Relaxed structures: Sb(0001) on Li2O(111) (antifluorite structure)

The metal film is strained to fit the substrate, and the learned potential PET-MAD placed it. DFT then relaxed the substrate's upper half and the film's two nearest planes, with the rest of the film rigid.

The strained film alone (42 Sb atoms), relaxed in r2SCAN+rVV10:
42
Lattice="-9.6772 5.5872 0 -9.6773 -5.5872 0 0 0 32.7274" pbc="T T F"
Sb -7.835 -3.274 17.811
Sb -11.959 -2.482 17.798
Sb -16.126 -1.678 17.778
Sb -5.066 -0.101 17.772
Sb -9.218 0.695 17.797
Sb -13.353 1.513 17.77
Sb -10.594 4.703 17.776
Sb -5.517 -2.487 19.347
Sb -13.816 -0.881 19.331
Sb -17.972 -0.09 19.349
Sb -2.764 0.706 19.337
Sb -6.903 1.504 19.331
Sb -11.055 2.31 19.339
Sb -9.672 -1.684 19.381
Sb -10.133 -4.079 21.858
Sb -3.221 -1.684 21.858
Sb -7.368 -0.886 21.858
Sb -11.516 -0.088 21.858
Sb -15.663 0.71 21.858
Sb -4.603 2.306 21.858
Sb -8.751 3.105 21.858
Sb -7.829 -3.281 23.368
Sb -11.976 -2.482 23.368
Sb -16.124 -1.684 23.368
Sb -5.064 -0.088 23.368
Sb -9.211 0.71 23.368
Sb -13.359 1.508 23.368
Sb -10.594 4.701 23.368
Sb -5.525 -2.482 25.64
Sb -9.672 -1.684 25.64
Sb -13.82 -0.886 25.64
Sb -17.967 -0.088 25.64
Sb -2.76 0.71 25.64
Sb -6.907 1.508 25.64
Sb -11.055 2.307 25.64
Sb -10.133 -4.079 27.15
Sb -3.221 -1.684 27.15
Sb -7.368 -0.886 27.15
Sb -11.516 -0.088 27.15
Sb -15.663 0.71 27.15
Sb -4.603 2.306 27.15
Sb -8.751 3.105 27.15

The substrate's slab alone (96 Li and 48 O atoms), relaxed in r2SCAN+rVV10:
144
Lattice="-9.6772 5.5872 0 -9.6773 -5.5872 0 0 0 32.7274" pbc="T T F"
Li -9.682 -3.729 5.5
Li -6.456 -3.728 5.5
Li -14.521 -0.935 5.5
Li -11.295 -0.935 5.5
Li -8.069 -0.935 5.5
Li -4.844 -0.935 5.5
Li -1.618 -0.935 5.5
Li -12.908 1.859 5.5
Li -9.682 1.859 5.5
Li -6.456 1.859 5.5
Li -3.231 1.859 5.5
Li -8.069 4.652 5.5
O -12.907 -1.866 6.133
O -9.681 -1.866 6.133
O -6.455 -1.866 6.133
O -17.745 0.928 6.133
O -14.519 0.928 6.133
O -11.294 0.928 6.133
O -8.068 0.928 6.133
O -4.842 0.928 6.133
O -1.616 0.928 6.133
O -12.907 3.721 6.133
O -9.681 3.721 6.133
O -6.455 3.721 6.133
Li -11.295 -2.796 6.797
Li -8.069 -2.796 6.797
Li -4.843 -2.796 6.797
Li -16.133 -0.002 6.797
Li -12.908 -0.002 6.797
Li -9.682 -0.002 6.797
Li -6.456 -0.002 6.797
Li -3.23 -0.002 6.797
Li -0.005 -0.002 6.797
Li -11.295 2.791 6.797
Li -8.069 2.791 6.797
Li -4.843 2.791 6.797
Li -12.903 -1.864 8.118
Li -9.677 -1.864 8.118
Li -6.452 -1.864 8.118
Li -17.742 0.929 8.118
Li -14.516 0.929 8.118
Li -11.29 0.929 8.118
Li -8.065 0.929 8.118
Li -4.839 0.929 8.118
Li -1.613 0.929 8.118
Li -12.903 3.723 8.118
Li -9.677 3.723 8.118
Li -6.452 3.723 8.118
O -9.675 -5.587 8.782
O -14.514 -2.793 8.782
O -11.288 -2.793 8.782
O -8.062 -2.793 8.782
O -4.837 -2.793 8.782
O -16.127 0 8.782
O -12.901 0 8.782
O -9.675 0 8.782
O -6.449 0 8.782
O -3.224 0 8.782
O -11.288 2.794 8.782
O -8.062 2.794 8.782
Li -9.677 -3.725 9.442
Li -6.452 -3.725 9.442
Li -14.516 -0.931 9.442
Li -11.29 -0.931 9.442
Li -8.064 -0.931 9.442
Li -4.839 -0.931 9.442
Li -1.613 -0.931 9.442
Li -12.903 1.862 9.442
Li -9.677 1.862 9.442
Li -6.452 1.862 9.442
Li -3.226 1.862 9.442
Li -8.064 4.656 9.442
Li -11.29 -2.794 10.759
Li -8.064 -2.794 10.759
Li -4.839 -2.794 10.759
Li -16.129 0 10.759
Li -12.903 0 10.759
Li -9.677 0 10.759
Li -6.452 0 10.759
Li -3.226 0 10.759
Li 0 0 10.759
Li -11.29 2.794 10.759
Li -8.064 2.794 10.759
Li -4.839 2.794 10.759
O -12.901 -3.725 11.419
O -9.675 -3.725 11.419
O -17.739 -0.931 11.419
O -14.514 -0.931 11.419
O -11.288 -0.931 11.419
O -8.062 -0.931 11.419
O -4.836 -0.931 11.419
O -16.127 1.863 11.419
O -12.901 1.862 11.419
O -9.675 1.863 11.419
O -6.449 1.863 11.419
O -11.288 4.656 11.419
Li -11.289 -4.654 12.083
Li -8.064 -4.654 12.083
Li -16.128 -1.86 12.083
Li -12.902 -1.86 12.083
Li -9.676 -1.86 12.083
Li -6.451 -1.86 12.083
Li -3.225 -1.86 12.083
Li -14.515 0.933 12.083
Li -11.289 0.934 12.083
Li -8.064 0.934 12.083
Li -4.838 0.934 12.083
Li -9.676 3.727 12.083
Li -9.68 -3.723 13.407
Li -6.454 -3.723 13.407
Li -14.518 -0.929 13.407
Li -11.292 -0.929 13.407
Li -8.067 -0.929 13.407
Li -4.841 -0.929 13.407
Li -1.615 -0.929 13.407
Li -12.905 1.865 13.407
Li -9.68 1.865 13.407
Li -6.454 1.865 13.407
Li -3.228 1.864 13.407
Li -8.067 4.658 13.407
O -11.29 -4.651 14.068
O -8.065 -4.651 14.068
O -16.129 -1.858 14.068
O -12.903 -1.858 14.068
O -9.677 -1.858 14.068
O -6.452 -1.858 14.068
O -3.226 -1.858 14.068
O -14.516 0.936 14.068
O -11.29 0.936 14.068
O -8.065 0.936 14.068
O -4.839 0.936 14.068
O -9.677 3.729 14.068
Li -9.678 -5.584 14.705
Li -14.516 -2.791 14.705
Li -11.29 -2.791 14.705
Li -8.065 -2.791 14.705
Li -4.839 -2.791 14.705
Li -16.129 0.003 14.705
Li -12.903 0.003 14.705
Li -9.677 0.003 14.705
Li -6.452 0.003 14.705
Li -3.226 0.003 14.705
Li -11.29 2.797 14.705
Li -8.065 2.797 14.705

The strained film alone (42 Sb atoms), relaxed in r2SCAN+rVV10:
42
Lattice="-9.6772 5.5872 0 -9.6773 -5.5872 0 0 0 32.7274" pbc="T T F"
Sb -7.839 -3.291 16.755
Sb -11.986 -2.493 16.755
Sb -16.134 -1.695 16.755
Sb -5.074 -0.098 16.755
Sb -9.221 0.7 16.755
Sb -13.369 1.498 16.755
Sb -10.604 4.691 16.755
Sb -5.535 -2.492 18.303
Sb -9.682 -1.694 18.303
Sb -13.829 -0.896 18.303
Sb -17.977 -0.098 18.303
Sb -2.77 0.7 18.303
Sb -6.917 1.499 18.303
Sb -11.065 2.297 18.303
Sb -10.143 -4.088 20.72
Sb -3.231 -1.694 20.72
Sb -7.378 -0.896 20.72
Sb -11.526 -0.097 20.72
Sb -15.673 0.701 20.72
Sb -4.614 2.297 20.72
Sb -8.761 3.095 20.72
Sb -7.839 -3.29 22.23
Sb -11.987 -2.492 22.23
Sb -16.134 -1.694 22.23
Sb -5.074 -0.097 22.23
Sb -9.222 0.701 22.23
Sb -13.369 1.499 22.23
Sb -10.604 4.692 22.23
Sb -5.535 -2.492 24.501
Sb -9.683 -1.694 24.501
Sb -13.83 -0.896 24.501
Sb -17.977 -0.097 24.501
Sb -2.77 0.701 24.501
Sb -6.918 1.499 24.501
Sb -11.065 2.297 24.501
Sb -10.143 -4.088 26.011
Sb -3.231 -1.694 26.011
Sb -7.378 -0.896 26.011
Sb -11.526 -0.097 26.011
Sb -15.673 0.701 26.011
Sb -4.614 2.297 26.011
Sb -8.761 3.095 26.011
